Relaxed crystal structures

Hf2Au2N (P-3m1), relaxed in r2SCAN:
{"group": "P-3m1", "cell": {"a": 3.261, "c": 8.946}, "sites": [["Hf", "2d", "1/3", "2/3", 0.139], ["Au", "2d", "2/3", "1/3", 0.3752], ["N", "1a", 0, 0, 0]]}

Hf2Au4N (P-3m1), no spin, relaxed in r2SCAN:
{"group": "P-3m1", "cell": {"a": 3.227, "c": 13.263}, "sites": [["Hf", "2d", "1/3", "2/3", 0.0942], ["Au", "2d", "2/3", "1/3", 0.2544], ["Au", "2d", "1/3", "2/3", 0.419], ["N", "1a", 0, 0, 0]]}

HfNTe (R-3m), relaxed in r2SCAN:
{"group": "R-3m", "cell": {"a": 3.549, "c": 34.526}, "sites": [["Hf", "6c", 0, 0, 0.3716], ["N", "6c", 0, 0, 0.3077], ["Te", "6c", 0, 0, 0.108]]}

HfSbN (R-3m), relaxed in r2SCAN:
{"group": "R-3m", "cell": {"a": 3.478, "c": 36.507}, "sites": [["Hf", "6c", 0, 0, 0.3702], ["N", "6c", 0, 0, 0.3089], ["Sb", "6c", 0, 0, 0.1093]]}

Hf2SbN (P63/mmc), relaxed in r2SCAN:
{"group": "P6_3/mmc", "cell": {"a": 3.446, "c": 13.092}, "sites": [["Hf", "4f", "1/3", "2/3", 0.0864], ["Sb", "2d", "1/3", "2/3", 0.75], ["N", "2a", 0, 0, 0]]}

Hf9N8Te8 (R-3m), relaxed in r2SCAN:
{"group": "R-3m", "cell": {"a": 7.263, "c": 32.517}, "sites": [["Hf", "3b", 0, 0, 0.5], ["Hf", "6c", 0, 0, 0.372], ["Hf", "18h", 0.5016, 0.4984, 0.3732], ["N", "6c", 0, 0, 0.3051], ["N", "18h", 0.4992, 0.5008, 0.3066], ["Te", "6c", 0, 0, 0.1097], ["Te", "18h", 0.5052, 0.4948, 0.1107]]}

Hf8N8Te9 (R-3m), relaxed in r2SCAN:
{"group": "R-3m", "cell": {"a": 7.259, "c": 33.698}, "sites": [["Te", "3b", 0, 0, 0.5], ["Hf", "6c", 0, 0, 0.3709], ["Hf", "18h", 0.5023, 0.4977, 0.3718], ["N", "6c", 0, 0, 0.3054], ["N", "18h", 0.4989, 0.5011, 0.3077], ["Te", "6c", 0, 0, 0.1071], ["Te", "18h", 0.5085, 0.4915, 0.1073]]}

Hf13N12Te12 (P2/m), relaxed in r2SCAN:
{"group": "P2/m", "cell": {"a": 6.261, "b": 10.789, "c": 11.076, "beta": 100.42}, "sites": [["Hf", "1a", 0, 0, 0], ["Hf", "2m", 0.127, 0, 0.3789], ["Hf", "4o", 0.1297, 0.3342, 0.381], ["Hf", "2n", 0.6303, 0.5, 0.3811], ["Hf", "4o", 0.6287, 0.1669, 0.3821], ["N", "2m", 0.8075, 0, 0.4186], ["N", "4o", 0.8082, 0.3316, 0.4189], ["N", "2n", 0.3074, 0.5, 0.4212], ["N", "4o", 0.3078, 0.166, 0.4178], ["Te", "2m", 0.399, 0, 0.168], ["Te", "4o", 0.3866, 0.3556, 0.164], ["Te", "2n", 0.8969, 0.5, 0.1668], ["Te", "4o", 0.8797, 0.1809, 0.1655]]}

Hf9N8Te8 (Pm), relaxed in r2SCAN:
{"group": "Pm", "cell": {"a": 8.261, "b": 7.02, "c": 10.26, "beta": 102.04}, "sites": [["Hf", "1a", 0.122, 0, 0.487], ["Hf", "1a", 0.2807, 0, 0.1288], ["Hf", "1a", 0.7827, 0, 0.1258], ["Hf", "1b", 0.2797, 0.5, 0.1321], ["Hf", "1b", 0.7851, 0.5, 0.1286], ["Hf", "2c", 0.989, 0.2527, 0.9558], ["Hf", "2c", 0.4868, 0.2539, 0.9603], ["N", "1a", 0.0173, 0, 0.0707], ["N", "1a", 0.5179, 0, 0.075], ["N", "1b", 0.0186, 0.5, 0.0754], ["N", "1b", 0.5197, 0.5, 0.0823], ["N", "2c", 0.2522, 0.2522, 1.0151], ["N", "2c", 0.752, 0.2519, 1.0109], ["Te", "2c", 0.3391, 0.2451, 0.3738], ["Te", "2c", 0.8495, 0.2458, 0.3705], ["Te", "1a", 0.9315, 0, 0.7113], ["Te", "1a", 0.4194, 0, 0.7158], ["Te", "1b", 0.9288, 0.5, 0.7166], ["Te", "1b", 0.4227, 0.5, 0.7205]]}

Hf9N8Te8 (Pmm2), relaxed in r2SCAN:
{"group": "Pmm2", "cell": {"a": 8.479, "b": 6.969, "c": 9.581}, "sites": [["Hf", "1a", 0, 0, 0.312], ["Hf", "2e", 0.2662, 0, 0.0881], ["Hf", "2f", 0.2548, 0.5, 0.089], ["Hf", "2g", 0, 0.254, 0.9235], ["Hf", "2h", 0.5, 0.2527, 0.9059], ["N", "1a", 0, 0, 0.0887], ["N", "1b", 0, 0.5, 0.0431], ["N", "1c", 0.5, 0, 0.032], ["N", "1d", 0.5, 0.5, 0.0341], ["N", "4i", 0.2495, 0.2477, 0.9676], ["Te", "4i", 0.2591, 0.2554, 0.3431], ["Te", "1a", 0, 0, 0.6721], ["Te", "1b", 0, 0.5, 0.6755], ["Te", "1c", 0.5, 0, 0.6603], ["Te", "1d", 0.5, 0.5, 0.6602]]}
